Relaxed structures from a DFT study of MoCl5 adsorbed on α-cristobalite SiO2(101) with 2.4 OSiMe3 and 2.4 OH per nm²

They can include metastable forms and reference structures, such as a clean host or a free molecule. Learned potentials proposed many of the starting structures, and made any amorphous part.

A slab (C12Cl5H48MoO64Si36, net moment 1 μB), relaxed in r2SCAN+rVV10 with the first 40 atoms held:
166
Lattice="12.8567 0 0 -2.0524 12.6918 0 0 0 33" pbc="T T F"
H 7.08 2.814 5
H 3.353 5.987 5
H -0.375 9.16 5
H 8.755 12.333 5
H 1.73 0.184 5.474
H 10.859 3.357 5.474
H 7.132 6.53 5.474
H 3.405 9.703 5.474
O 5.86 1.102 6.332
O 2.133 4.275 6.332
O 11.262 7.448 6.332
O 7.535 10.621 6.332
Si 6.589 2.542 6.355
Si 2.862 5.715 6.355
Si -0.866 8.888 6.355
Si 8.264 12.061 6.355
Si 2.254 0.294 6.843
O 9.267 0.518 6.773
Si 11.383 3.467 6.843
O 5.539 3.691 6.773
Si 7.656 6.64 6.843
O 1.812 6.864 6.773
Si 3.929 9.813 6.843
O 10.941 10.037 6.773
O 0 2.816 6.898
O 9.129 5.989 6.898
O 5.402 9.162 6.898
O 1.675 12.335 6.898
Si 5.232 0.017 7.345
O 2.383 1.84 7.29
Si 1.505 3.19 7.345
O 11.512 5.013 7.29
Si 10.634 6.363 7.345
O 7.785 8.186 7.29
Si 6.907 9.536 7.345
O 4.058 11.358 7.29
O 7.806 2.577 7.414
O 4.078 5.75 7.414
O 0.351 8.923 7.414
O 9.48 12.096 7.414
Si 9.111 1.724 7.836
Si 5.375 4.893 7.84
Si 1.646 8.064 7.841
Si 10.776 11.234 7.843
O 10.411 2.678 7.862
O 6.68 5.846 7.866
O 2.951 9.02 7.869
O -0.773 12.185 7.868
O 5.233 0.634 8.843
O 1.574 3.808 8.837
O 10.687 6.998 8.839
O 6.899 10.149 8.85
O 8.954 1.12 9.316
O 5.168 4.281 9.315
O 1.424 7.468 9.322
O 10.562 10.597 9.309
O 9.615 5.077 10.2
O 0.551 1.883 10.269
Si 1.165 3.373 10.339
Si 10.266 6.551 10.338
O 5.844 8.248 10.298
O 2.145 11.414 10.314
Si 4.856 0.208 10.35
Si 6.497 9.724 10.362
O 11.173 0.617 10.734
O 7.395 3.752 10.655
O 3.628 6.888 10.659
O -0.1 10.021 10.681
Si 9.666 1.187 10.764
Si 5.893 4.322 10.755
Si 2.127 7.461 10.773
Si -1.605 10.628 10.766
O 0.041 4.385 10.887
O 3.751 1.188 11.004
O 9.168 7.566 10.952
O 5.415 10.741 11.008
Si 8.871 4.076 11.231
Si 1.374 10.345 11.233
O 6.161 0.269 11.282
Si 12.673 0.863 11.282
O 9.702 2.699 11.334
O 2.453 3.437 11.313
O 5.962 5.836 11.326
O 11.533 6.555 11.34
Si 5.091 7.199 11.274
O 7.796 9.766 11.312
O -1.441 12.147 11.281
O 2.211 8.982 11.363
O 8.787 0.244 11.716
O 5.052 3.39 11.759
O 1.272 6.546 11.771
O 10.365 9.766 11.792
Si 3.678 2.553 11.888
Si -0.082 5.661 11.873
Si 9.012 8.877 11.897
Si 5.356 12.115 11.87
O 8.839 4.717 12.722
O -0.135 1.471 12.784
O 5.016 7.719 12.8
O 1.281 11.023 12.765
H 1.263 11.992 12.788
H 8.242 5.453 12.887
H 4.364 8.372 13.077
O 3.481 2.153 13.429
O -0.254 5.192 13.383
O 8.725 8.458 13.411
O 5.162 11.891 13.447
H 0.147 0.854 13.471
H 8.216 2.24 13.504
Cl -0.243 8.648 13.585
H 4.046 5.096 13.716
H 2.279 5.095 13.782
H 6.081 9.75 13.908
H 6.55 2.025 14.049
H 10.297 0.603 14.052
H 8.024 11.549 14.15
C 7.597 1.877 14.324
C 3.182 4.843 14.339
H 6.576 6.322 14.261
H 10.12 6.57 14.258
H 10.192 3.457 14.535
C 7.759 12.499 14.621
Si 7.957 0.083 14.668
H 11.718 2.599 14.682
Cl -1.233 11.511 14.731
Si 3.294 3.051 14.832
Si 7.896 8.305 14.85
Mo 0.734 10.227 14.849
Si 11.973 5.074 14.909
Cl 2.706 8.981 14.865
C 6.377 9.369 14.882
H 8.092 5.771 15.022
C 7.319 6.537 15.037
H 0.893 2.528 15.093
C 11.136 3.425 15.086
C 10.727 6.413 15.148
H 7.809 2.505 15.193
H 3.227 5.496 15.213
H 5.535 8.803 15.286
H 11.216 7.354 15.396
Cl 1.912 12.094 15.375
H 6.546 10.219 15.54
H 5.618 3.466 15.593
H 8.189 12.503 15.627
H 1.922 1.219 15.673
C 1.802 2.305 15.651
C 4.761 2.906 15.968
H 10.065 6.158 15.978
H 0.885 6.404 15.961
H 6.791 6.451 15.993
H 9.301 9.954 15.987
H 10.911 3.212 16.135
H 5.077 1.881 16.158
H 1.231 4.698 16.249
C 0.435 5.43 16.175
H 4.606 11.305 16.199
C 8.938 8.956 16.252
C 5.16 12.239 16.299
H 9.793 8.358 16.55
H 6.529 0.303 16.69
H 1.66 2.638 16.681
H 4.477 3.346 16.93
Cl 0.175 9.48 16.889
H 8.285 9.074 17.123
H 5.939 12.087 17.05
H -0.048 5.504 17.154

A slab (C12Cl5H48MoO64Si36, net moment 1 μB), relaxed in r2SCAN+rVV10 with the first 40 atoms held:
166
Lattice="12.8567 0 0 -2.0524 12.6918 0 0 0 33" pbc="T T F"
H 7.08 2.814 5
H 3.353 5.987 5
H -0.375 9.16 5
H 8.755 12.333 5
H 1.73 0.184 5.474
H 10.859 3.357 5.474
H 7.132 6.53 5.474
H 3.405 9.703 5.474
O 5.86 1.102 6.332
O 2.133 4.275 6.332
O 11.262 7.448 6.332
O 7.535 10.621 6.332
Si 6.589 2.542 6.355
Si 2.862 5.715 6.355
Si -0.866 8.888 6.355
Si 8.264 12.061 6.355
Si 2.254 0.294 6.843
O 9.267 0.518 6.773
Si 11.383 3.467 6.843
O 5.539 3.691 6.773
Si 7.656 6.64 6.843
O 1.812 6.864 6.773
Si 3.929 9.813 6.843
O 10.941 10.037 6.773
O 0 2.816 6.898
O 9.129 5.989 6.898
O 5.402 9.162 6.898
O 1.675 12.335 6.898
Si 5.232 0.017 7.345
O 2.383 1.84 7.29
Si 1.505 3.19 7.345
O 11.512 5.013 7.29
Si 10.634 6.363 7.345
O 7.785 8.186 7.29
Si 6.907 9.536 7.345
O 4.058 11.358 7.29
O 7.806 2.577 7.414
O 4.078 5.75 7.414
O 0.351 8.923 7.414
O 9.48 12.096 7.414
Si 9.107 1.725 7.832
Si 5.375 4.893 7.839
Si 1.646 8.063 7.843
Si 10.777 11.236 7.849
O 10.412 2.674 7.864
O 6.681 5.845 7.865
O 2.951 9.018 7.869
O -0.77 12.184 7.865
O 5.242 0.617 8.849
O 1.597 3.817 8.832
O 10.69 6.989 8.844
O 6.899 10.142 8.853
O 8.908 1.131 9.309
O 5.168 4.275 9.312
O 1.421 7.46 9.322
O 10.568 10.639 9.334
O 0.599 1.829 10.193
O 9.6 5.059 10.181
Si 1.189 3.328 10.314
Si 10.265 6.526 10.337
O 5.838 8.236 10.293
O 2.189 11.383 10.344
Si 4.881 0.185 10.359
Si 6.498 9.709 10.364
O 11.163 0.628 10.624
Si 9.655 1.178 10.736
O 7.388 3.732 10.66
O 3.62 6.882 10.675
O -0.106 10.095 10.71
Si 5.888 4.313 10.754
Si 2.111 7.435 10.779
Si -1.622 10.67 10.807
O 0.029 4.299 10.875
O 3.768 1.165 10.998
O 9.184 7.543 10.967
O 5.424 10.729 11.017
Si 12.634 0.899 11.238
Si 8.866 4.061 11.222
O 6.189 0.268 11.288
O 9.71 2.687 11.328
O 2.448 3.394 11.321
O 5.962 5.828 11.319
O 11.533 6.487 11.339
Si 5.089 7.192 11.278
O 7.8 9.739 11.309
Si 1.379 10.343 11.266
O 2.165 8.948 11.386
O -1.516 12.176 11.381
O 8.815 0.224 11.708
O 1.268 6.473 11.75
O 5.046 3.384 11.757
O 10.365 9.753 11.8
Si 3.689 2.521 11.89
Si -0.082 5.587 11.854
Si 9.017 8.86 11.905
Si 5.378 12.104 11.877
O 12.596 1.584 12.708
O 8.854 4.701 12.712
H 12.237 2.475 12.78
O 5.034 7.716 12.801
O 1.318 11.003 12.804
H 1.235 11.968 12.842
H 8.258 5.434 12.892
H 4.338 8.302 13.122
O -0.259 5.043 13.346
O 3.511 2.11 13.429
O 8.725 8.437 13.417
H 8.311 2.229 13.511
O 5.196 11.888 13.457
Cl -0.215 8.594 13.571
H 4.05 5.051 13.732
H 2.284 5.032 13.8
H 10.379 0.512 14.021
H 6.639 2.023 14.039
H 6.079 9.732 13.953
H 6.575 6.297 14.23
H 10.116 6.465 14.169
H 8.045 11.473 14.154
C 7.682 1.868 14.324
H 10.337 3.249 14.403
C 3.189 4.788 14.356
C 7.813 12.44 14.608
Si 8.019 0.069 14.67
Si 3.328 2.993 14.841
Cl -1.155 11.449 14.759
Si 11.976 5.005 14.887
Si 7.9 8.267 14.856
Cl 2.722 8.858 14.86
C 6.391 9.343 14.918
Mo 0.759 10.158 14.876
H 0.978 2.275 15.03
H 8.073 5.728 15.011
C 7.307 6.501 15.018
H 11.8 2.488 15.051
C 11.147 3.356 15.13
C 10.717 6.338 15.067
H 7.888 2.494 15.196
H 3.228 5.439 15.232
H 11.197 7.29 15.29
H 5.55 8.782 15.331
Cl 1.999 11.972 15.442
H 5.653 3.444 15.586
H 6.577 10.186 15.581
H 8.253 12.447 15.609
C 1.862 2.207 15.663
H 2.075 1.143 15.792
H 10.052 6.103 15.9
H 0.904 6.351 15.899
C 4.811 2.855 15.954
H 6.764 6.413 15.964
H 9.304 9.892 16.024
H 5.149 1.829 16.102
H 10.691 3.328 16.124
C 0.436 5.392 16.14
H 1.219 4.647 16.238
H 4.7 11.303 16.242
C 8.96 8.88 16.262
C 5.234 12.25 16.314
H 9.83 8.286 16.521
H 1.628 2.616 16.647
H 6.589 0.309 16.688
H 4.533 3.255 16.934
Cl 0.196 9.362 16.898
H -0.049 5.503 17.114
H 8.325 8.959 17.149
H 6.02 12.135 17.064

A slab (C12Cl5H48MoO64Si36, net moment 1 μB), relaxed in r2SCAN+rVV10 with the first 40 atoms held:
166
Lattice="12.8567 0 0 -2.0524 12.6918 0 0 0 33" pbc="T T F"
H 7.08 2.814 5
H 3.353 5.987 5
H -0.375 9.16 5
H 8.755 12.333 5
H 1.73 0.184 5.474
H 10.859 3.357 5.474
H 7.132 6.53 5.474
H 3.405 9.703 5.474
O 5.86 1.102 6.332
O 2.133 4.275 6.332
O 11.262 7.448 6.332
O 7.535 10.621 6.332
Si 6.589 2.542 6.355
Si 2.862 5.715 6.355
Si -0.866 8.888 6.355
Si 8.264 12.061 6.355
Si 2.254 0.294 6.843
O 9.267 0.518 6.773
Si 11.383 3.467 6.843
O 5.539 3.691 6.773
Si 7.656 6.64 6.843
O 1.812 6.864 6.773
Si 3.929 9.813 6.843
O 10.941 10.037 6.773
O 0 2.816 6.898
O 9.129 5.989 6.898
O 5.402 9.162 6.898
O 1.675 12.335 6.898
Si 5.232 0.017 7.345
O 2.383 1.84 7.29
Si 1.505 3.19 7.345
O 11.512 5.013 7.29
Si 10.634 6.363 7.345
O 7.785 8.186 7.29
Si 6.907 9.536 7.345
O 4.058 11.358 7.29
O 7.806 2.577 7.414
O 4.078 5.75 7.414
O 0.351 8.923 7.414
O 9.48 12.096 7.414
Si 9.107 1.725 7.832
Si 5.375 4.893 7.839
Si 1.646 8.063 7.843
Si 10.777 11.236 7.849
O 10.412 2.674 7.864
O 6.681 5.845 7.865
O 2.951 9.018 7.869
O -0.77 12.184 7.865
O 5.242 0.618 8.849
O 1.598 3.817 8.832
O 10.691 6.989 8.844
O 6.899 10.142 8.853
O 8.909 1.131 9.309
O 5.167 4.275 9.312
O 1.422 7.46 9.322
O 10.568 10.64 9.334
O 0.599 1.829 10.193
O 9.6 5.059 10.181
Si 1.189 3.328 10.314
Si 10.266 6.525 10.336
O 5.838 8.235 10.293
O 2.188 11.383 10.339
Si 4.88 0.184 10.358
Si 6.499 9.708 10.364
O 11.163 0.628 10.626
Si 9.655 1.178 10.736
O 7.388 3.731 10.659
O 3.62 6.883 10.676
O -0.107 10.095 10.709
Si 5.888 4.312 10.754
Si 2.112 7.436 10.78
Si -1.622 10.669 10.806
O 0.03 4.3 10.875
O 3.767 1.163 10.999
O 9.184 7.544 10.965
O 5.424 10.728 11.018
Si 12.635 0.899 11.239
Si 8.866 4.061 11.222
O 6.187 0.265 11.288
O 9.71 2.687 11.329
O 2.449 3.393 11.32
O 5.961 5.826 11.32
O 11.533 6.487 11.339
Si 5.09 7.191 11.279
O 7.801 9.739 11.309
Si 1.379 10.344 11.264
O 2.165 8.95 11.385
O -1.516 12.176 11.381
O 8.814 0.223 11.707
O 5.047 3.381 11.756
O 1.268 6.475 11.751
O 10.365 9.753 11.8
Si 3.688 2.52 11.89
Si -0.081 5.588 11.853
Si 9.018 8.859 11.904
Si 5.377 12.103 11.877
O -0.257 1.584 12.708
O 8.853 4.701 12.712
H 12.241 2.475 12.783
O 5.035 7.717 12.801
O 1.319 11.007 12.8
H 1.234 11.973 12.835
H 8.255 5.434 12.892
H 4.337 8.3 13.122
O -0.258 5.042 13.345
O 3.51 2.111 13.43
O 8.727 8.433 13.415
H 8.325 2.228 13.511
O 5.196 11.889 13.457
Cl -0.214 8.602 13.576
H 4.053 5.053 13.725
H 2.287 5.032 13.798
H 6.082 9.729 13.946
H 10.386 0.524 14.039
H 6.651 2.026 14.031
H 8.045 11.484 14.11
H 6.573 6.301 14.231
H 10.116 6.461 14.166
C 7.692 1.868 14.322
H 10.343 3.248 14.414
C 3.194 4.79 14.352
C 7.817 12.434 14.599
Si 8.025 0.068 14.668
Si 3.336 2.997 14.84
Cl -1.143 11.463 14.762
Si 11.98 5.009 14.888
Si 7.903 8.269 14.855
Cl 2.729 8.864 14.854
C 6.398 9.351 14.914
Mo 0.768 10.167 14.875
H 0.988 2.278 15.048
H 8.069 5.729 15.016
C 7.305 6.504 15.02
H 11.812 2.491 15.053
C 11.157 3.357 15.136
C 10.717 6.338 15.065
H 7.895 2.494 15.194
H 3.235 5.444 15.226
H 11.192 7.292 15.289
H 5.558 8.797 15.339
Cl 2.013 11.979 15.434
H 5.665 3.45 15.572
H 6.591 10.201 15.565
H 8.258 12.403 15.599
C 1.875 2.215 15.676
H 2.091 1.151 15.811
C 4.826 2.863 15.946
H 10.052 6.1 15.897
H 0.911 6.359 15.887
H 6.76 6.42 15.966
H 9.341 9.878 16.007
H 5.164 1.838 16.096
H 10.707 3.327 16.133
C 0.443 5.402 16.135
H 1.225 4.657 16.236
H 4.716 11.302 16.249
C 8.967 8.881 16.26
C 5.244 12.254 16.314
H 9.818 8.268 16.539
H 6.594 0.309 16.686
H 1.648 2.631 16.658
H 4.552 3.267 16.926
Cl 0.209 9.375 16.9
H -0.04 5.52 17.111
H 8.326 8.994 17.14
H 6.031 12.148 17.065

A slab (C12Cl5H48MoO64Si36, net moment 1 μB), relaxed in r2SCAN+rVV10 with the first 40 atoms held:
166
Lattice="12.8567 0 0 -2.0524 12.6918 0 0 0 33" pbc="T T F"
H 7.08 2.814 5
H 3.353 5.987 5
H -0.375 9.16 5
H 8.755 12.333 5
H 1.73 0.184 5.474
H 10.859 3.357 5.474
H 7.132 6.53 5.474
H 3.405 9.703 5.474
O 5.86 1.102 6.332
O 2.133 4.275 6.332
O 11.262 7.448 6.332
O 7.535 10.621 6.332
Si 6.589 2.542 6.355
Si 2.862 5.715 6.355
Si -0.866 8.888 6.355
Si 8.264 12.061 6.355
Si 2.254 0.294 6.843
O 9.267 0.518 6.773
Si 11.383 3.467 6.843
O 5.539 3.691 6.773
Si 7.656 6.64 6.843
O 1.812 6.864 6.773
Si 3.929 9.813 6.843
O 10.941 10.037 6.773
O 0 2.816 6.898
O 9.129 5.989 6.898
O 5.402 9.162 6.898
O 1.675 12.335 6.898
Si 5.232 0.017 7.345
O 2.383 1.84 7.29
Si 1.505 3.19 7.345
O 11.512 5.013 7.29
Si 10.634 6.363 7.345
O 7.785 8.186 7.29
Si 6.907 9.536 7.345
O 4.058 11.358 7.29
O 7.806 2.577 7.414
O 4.078 5.75 7.414
O 0.351 8.923 7.414
O 9.48 12.096 7.414
Si 9.106 1.726 7.824
Si 5.374 4.893 7.839
Si 1.648 8.062 7.848
O 10.412 2.673 7.864
O 6.681 5.842 7.865
O 2.951 9.02 7.868
Si 10.775 11.234 7.85
O -0.771 12.183 7.866
O 1.587 3.825 8.827
O 10.72 6.993 8.838
O 5.249 0.605 8.862
O 6.898 10.144 8.853
O 8.891 1.12 9.291
O 5.149 4.282 9.312
O 1.446 7.466 9.336
O 10.561 10.63 9.332
O 9.606 5.045 10.123
O 0.636 1.822 10.206
Si 1.202 3.333 10.312
Si 10.273 6.505 10.315
O 5.832 8.225 10.267
O 2.18 11.379 10.338
Si 4.896 0.171 10.378
Si 6.498 9.696 10.361
O 11.179 0.639 10.551
O 7.385 3.726 10.605
Si 9.67 1.177 10.697
Si 5.891 4.311 10.745
O -0.119 10.086 10.716
O 3.616 6.896 10.755
Si 2.105 7.449 10.811
Si -1.64 10.647 10.809
O 0.045 4.295 10.894
O 9.17 7.516 10.915
O 3.786 1.148 11.04
O 5.435 10.712 11.037
Si 12.632 0.89 11.215
Si 8.864 4.055 11.168
O 6.198 0.23 11.324
O 9.711 2.686 11.281
O 2.481 3.408 11.29
O 5.963 5.823 11.322
Si 5.11 7.201 11.295
O 7.801 9.711 11.304
Si 1.364 10.351 11.269
O 11.512 6.46 11.351
O 2.147 8.962 11.417
O -1.546 12.154 11.388
O 8.857 0.204 11.67
O 5.068 3.369 11.756
O 1.24 6.5 11.776
O 10.357 9.711 11.796
Si 3.695 2.528 11.895
Si -0.089 5.583 11.873
Si 9.011 8.811 11.88
Si 5.421 12.093 11.889
O 8.824 4.71 12.647
O 12.543 1.558 12.687
H 12.305 2.489 12.759
H 8.39 5.562 12.762
O 5.136 7.774 12.804
O 1.29 11.046 12.79
H 1.117 12.002 12.789
H 4.42 8.323 13.149
O 3.46 2.188 13.446
O -0.266 5.034 13.36
O 8.703 8.316 13.366
O 5.344 11.921 13.485
H 7.769 2.16 13.627
H 3.999 5.232 13.574
H 9.511 2.038 13.806
Cl -0.29 8.723 13.816
H 8.13 10.988 13.922
H 8.75 12.636 13.895
H 2.312 4.992 14.022
C 8.561 1.794 14.282
H 6.51 6.281 14.334
H 6.17 9.692 14.291
H 6.193 3.554 14.378
C 3.339 4.878 14.372
C 8.109 11.944 14.446
Si 6.378 12.646 14.603
H 10.29 6.247 14.697
Si 3.791 3.123 14.802
H 9.873 4.547 14.838
Cl 2.795 8.914 14.794
H 8.038 5.565 14.898
Si 8.03 8.116 14.878
Mo 0.902 10.312 14.923
Cl -0.927 11.73 14.895
H 11.629 2.469 15.029
H 0.526 2.607 14.993
Si -0.574 4.854 14.984
C 7.345 6.389 15.033
H 5.955 2.027 15.234
H 8.491 2.366 15.21
C 5.609 3.058 15.154
C 10.518 5.329 15.239
H 3.482 5.551 15.221
C 6.568 9.227 15.191
Cl 2.292 12.065 15.312
C -0.382 3.052 15.401
H 1.028 6.72 15.395
H 8.569 11.791 15.427
H 5.759 8.641 15.633
H 6.83 10.015 15.896
H 2.245 1.55 15.957
C 0.569 5.931 15.992
H 6.922 6.296 16.039
H 10.288 7.988 15.983
H 9.623 9.616 15.976
H 5.829 3.557 16.102
C 9.368 8.56 16.099
C 2.873 2.392 16.254
H 10.272 5.481 16.292
C 5.611 12.362 16.281
H 5.13 11.387 16.359
H 6.91 0.43 16.499
H -0.352 2.924 16.487
H 1.378 5.361 16.452
H 2.232 3.121 16.752
H 0.007 6.413 16.797
H 3.588 2.022 16.992
Cl 0.492 9.659 17.029
H 9.012 8.425 17.125
H 6.374 12.43 17.061

A slab (C12Cl5H48MoO64Si36, net moment 1 μB), relaxed in r2SCAN+rVV10 with the first 40 atoms held:
166
Lattice="12.8567 0 0 -2.0524 12.6918 0 0 0 33" pbc="T T F"
H 7.08 2.814 5
H 3.353 5.987 5
H -0.375 9.16 5
H 8.755 12.333 5
H 1.73 0.184 5.474
H 10.859 3.357 5.474
H 7.132 6.53 5.474
H 3.405 9.703 5.474
O 5.86 1.102 6.332
O 2.133 4.275 6.332
O 11.262 7.448 6.332
O 7.535 10.621 6.332
Si 6.589 2.542 6.355
Si 2.862 5.715 6.355
Si -0.866 8.888 6.355
Si 8.264 12.061 6.355
Si 2.254 0.294 6.843
O 9.267 0.518 6.773
Si 11.383 3.467 6.843
O 5.539 3.691 6.773
Si 7.656 6.64 6.843
O 1.812 6.864 6.773
Si 3.929 9.813 6.843
O 10.941 10.037 6.773
O 0 2.816 6.898
O 9.129 5.989 6.898
O 5.402 9.162 6.898
O 1.675 12.335 6.898
Si 5.232 0.017 7.345
O 2.383 1.84 7.29
Si 1.505 3.19 7.345
O 11.512 5.013 7.29
Si 10.634 6.363 7.345
O 7.785 8.186 7.29
Si 6.907 9.536 7.345
O 4.058 11.358 7.29
O 7.806 2.577 7.414
O 4.078 5.75 7.414
O 0.351 8.923 7.414
O 9.48 12.096 7.414
Si 9.104 1.722 7.837
Si 5.376 4.891 7.847
Si 1.649 8.07 7.835
O 10.41 2.672 7.866
O 6.682 5.842 7.866
O 2.958 9.015 7.865
Si 10.778 11.235 7.854
O -0.774 12.19 7.865
O 5.286 0.632 8.838
O 10.675 6.983 8.837
O 6.958 10.151 8.841
O 1.502 3.798 8.857
O 8.889 1.124 9.315
O 5.171 4.295 9.332
O 1.42 7.486 9.315
O 10.586 10.643 9.345
O 5.921 8.183 10.221
O 2.115 11.387 10.205
Si 4.84 0.163 10.316
O 0.487 1.877 10.309
O 9.638 5.039 10.252
Si 10.266 6.529 10.331
Si 6.525 9.678 10.322
Si 1.127 3.359 10.371
O 3.647 6.947 10.622
O 11.091 0.577 10.686
O 7.375 3.774 10.704
Si 9.584 1.138 10.768
Si 5.86 4.317 10.794
Si 2.148 7.522 10.751
O -0.112 10.093 10.784
Si -1.62 10.665 10.828
O 3.737 1.188 10.892
O 9.153 7.539 10.919
O 5.384 10.668 10.896
O 0.033 4.343 11.057
Si 5.112 7.223 11.245
O 6.106 0.179 11.314
Si 12.553 0.879 11.311
O 2.435 3.409 11.316
Si 8.861 4.05 11.274
O 11.556 6.579 11.294
O 7.778 9.736 11.334
Si 1.392 10.416 11.287
O 9.641 2.639 11.38
O 5.895 5.82 11.399
O 2.206 9.02 11.366
O -1.558 12.173 11.418
O 8.714 0.179 11.72
O 1.313 6.565 11.73
Si 3.655 2.49 11.849
O 5.018 3.355 11.773
O 10.35 9.738 11.805
Si 5.309 11.991 11.826
Si -0.06 5.732 11.89
Si 9.008 8.84 11.879
O 5.035 7.863 12.732
O 12.472 1.49 12.814
O 8.862 4.658 12.779
H 4.666 8.745 12.844
O 1.448 11.069 12.771
H 12.197 2.406 12.911
H 8.477 5.528 12.921
H 1.1 11.958 12.898
H 0.07 8.58 13.216
O 3.417 1.984 13.353
O 8.732 8.337 13.37
O 5.145 11.56 13.366
O -0.252 5.493 13.474
H 7.751 1.995 13.608
H 11.325 8.289 13.88
H 6.08 1.559 13.962
H 2.525 6.835 14.09
C -0.468 8.274 14.115
H 9.998 0.258 14.211
H 4.162 4.874 14.26
C 7.1 1.531 14.353
H 1.099 3.729 14.435
H 6.286 9.607 14.643
Si 0.117 6.603 14.684
Si 5.561 12.467 14.71
H 5.445 3.791 14.799
H 7.735 11.302 14.792
Si 3.283 2.624 14.888
H -0.277 9.037 14.873
C 7.41 12.334 14.936
C 4.416 4.102 14.99
H 7.557 5.829 15.004
H 9.322 5.915 15.034
C 1.948 6.673 15.002
Si 8.317 8.193 14.967
H 0.895 2.12 15.134
H 5.867 7.954 15.06
C 1.494 3.033 15.178
H 7.13 2.151 15.252
C 6.572 8.759 15.265
C 8.41 6.386 15.404
Cl 10.047 3.123 15.508
H 2.314 5.767 15.483
H 9.733 10.156 15.545
H 2.156 7.51 15.675
H 3.304 0.364 15.894
H 3.575 11.617 15.894
H 7.727 12.632 15.938
H 4.384 4.559 15.982
C 9.522 9.181 15.99
H 4.878 1.147 16.085
C 3.802 1.315 16.099
H 10.473 8.661 16.109
C 4.628 11.755 16.15
H 1.357 3.477 16.168
C -0.727 6.054 16.246
H 11.043 6.1 16.184
H 6.464 9.052 16.312
H 5.028 10.785 16.445
H -0.442 5.033 16.506
H 8.384 6.262 16.49
H 9.11 9.354 16.988
H 4.679 12.419 17.016
H 3.528 1.617 17.113
H -0.418 6.699 17.073
Cl 7.512 3.443 17.608
Mo 9.776 2.969 17.685
Cl 11.987 2.456 18.088
Cl 9.233 0.996 18.62
Cl 10.03 4.792 18.967

A slab (C12H48O64Si36), relaxed in r2SCAN+rVV10 with the first 40 atoms held:
160
Lattice="12.8567 0 0 -2.0524 12.6918 0 0 0 29" pbc="T T F"
H 7.08 2.814 5
H 3.353 5.987 5
H -0.375 9.16 5
H 8.755 12.333 5
H 1.73 0.184 5.474
H 10.859 3.357 5.474
H 7.132 6.53 5.474
H 3.405 9.703 5.474
O 5.86 1.102 6.332
O 2.133 4.275 6.332
O 11.262 7.448 6.332
O 7.535 10.621 6.332
Si 6.589 2.542 6.355
Si 2.862 5.715 6.355
Si -0.866 8.888 6.355
Si 8.264 12.061 6.355
Si 2.254 0.294 6.843
O 9.267 0.518 6.773
Si 11.383 3.467 6.843
O 5.539 3.691 6.773
Si 7.656 6.64 6.843
O 1.812 6.864 6.773
Si 3.929 9.813 6.843
O 10.941 10.037 6.773
O 0 2.816 6.898
O 9.129 5.989 6.898
O 5.402 9.162 6.898
O 1.675 12.335 6.898
Si 5.232 0.017 7.345
O 2.383 1.84 7.29
Si 1.505 3.19 7.345
O 11.512 5.013 7.29
Si 10.634 6.363 7.345
O 7.785 8.186 7.29
Si 6.907 9.536 7.345
O 4.058 11.358 7.29
O 7.806 2.577 7.414
O 4.078 5.75 7.414
O 0.351 8.923 7.414
O 9.48 12.096 7.414
Si 9.107 1.727 7.83
Si 5.375 4.891 7.85
Si 1.646 8.067 7.841
O 10.413 2.673 7.865
O 6.681 5.844 7.865
O 2.957 9.014 7.867
Si 10.777 11.233 7.853
O -0.775 12.188 7.867
O 5.293 0.628 8.838
O 1.563 3.79 8.846
O 10.683 6.982 8.84
O 6.9 10.16 8.845
O 8.895 1.144 9.31
O 5.172 4.301 9.338
O 1.399 7.492 9.325
O 10.573 10.626 9.338
O 2.044 11.442 10.226
Si 4.792 0.208 10.31
O 0.448 1.922 10.297
Si 1.098 3.401 10.344
O 9.544 5.105 10.253
Si 10.224 6.571 10.332
O 5.824 8.252 10.271
Si 6.462 9.735 10.342
O 11.058 0.598 10.744
O 3.58 6.932 10.667
Si 9.567 1.208 10.77
O 3.697 1.279 10.813
O 7.326 3.784 10.79
Si 5.818 4.35 10.82
O 0.007 4.477 10.839
Si 2.092 7.544 10.78
O -0.143 10.078 10.809
Si -1.641 10.679 10.823
O 9.123 7.624 10.871
O 5.352 10.742 10.962
Si 12.545 0.911 11.299
Si 8.824 4.109 11.308
Si 5.043 7.247 11.275
O 7.738 9.803 11.324
Si 1.357 10.437 11.3
O 6.026 0.226 11.351
O 9.626 2.708 11.369
O 2.346 3.447 11.37
O 5.868 5.865 11.391
O 11.469 6.604 11.358
O 2.202 9.059 11.352
O -1.556 12.203 11.357
O 8.657 0.283 11.709
Si 3.59 2.526 11.838
O 4.933 3.425 11.801
Si -0.112 5.731 11.849
O 1.213 6.661 11.793
O 10.306 9.802 11.832
Si 8.964 8.896 11.858
Si 5.266 12.09 11.856
O 12.532 1.626 12.751
O 8.849 4.739 12.807
O 4.949 7.861 12.772
O 1.403 11.076 12.792
H 8.512 5.634 12.921
H 4.522 8.716 12.884
H 1.134 11.993 12.908
O 3.374 1.917 13.311
O 8.648 8.357 13.336
H 11.966 1.284 13.446
H 7.482 2.28 13.373
O -0.275 5.225 13.359
O 5.169 11.789 13.44
H 9.854 1.239 13.998
H 5.928 1.759 14.005
H 10.894 7.703 14.002
H -0.292 8.257 14.007
H 8.034 12.177 14.138
C 6.99 1.832 14.239
H 3.625 4.826 14.352
H 0.835 3.155 14.539
H 6.18 9.901 14.549
Si 7.733 0.17 14.622
C 9.603 0.355 14.59
C -1.034 7.682 14.57
H 5.115 3.969 14.739
Si -0.397 5.955 14.843
Si 3.19 2.442 14.881
H 5.861 8.206 14.913
Si 8.283 8.605 14.939
H 10.146 10.26 14.887
C 4.065 4.081 15.019
H 1.967 6.653 14.989
H 7.115 2.526 15.075
H 0.946 1.527 15.209
C 6.499 9.054 15.158
C 1.373 2.533 15.254
H 10.411 4.656 15.312
H 7.967 6.186 15.353
H -1.196 8.203 15.515
H 10.007 0.49 15.596
C 1.271 6.128 15.648
C 9.396 9.952 15.618
H 3.642 0.152 15.692
C 11.351 4.837 15.838
H 9.586 6.688 15.847
C 8.543 6.991 15.819
H 1.717 5.174 15.923
H 8.82 10.833 15.905
C 3.931 1.159 16.007
H 5.017 1.2 16.044
H 11.847 3.873 15.97
H 4.025 4.483 16.034
H 6.334 9.307 16.209
H 4.126 11.752 16.205
H 1.207 2.919 16.263
C 5.125 12.186 16.264
H 9.929 9.607 16.507
H 1.171 6.725 16.559
H 5.806 11.414 16.623
H 11.124 5.235 16.829
H 8.193 7.08 16.852
H 7.156 0.289 17.013
H 3.558 1.301 17.025
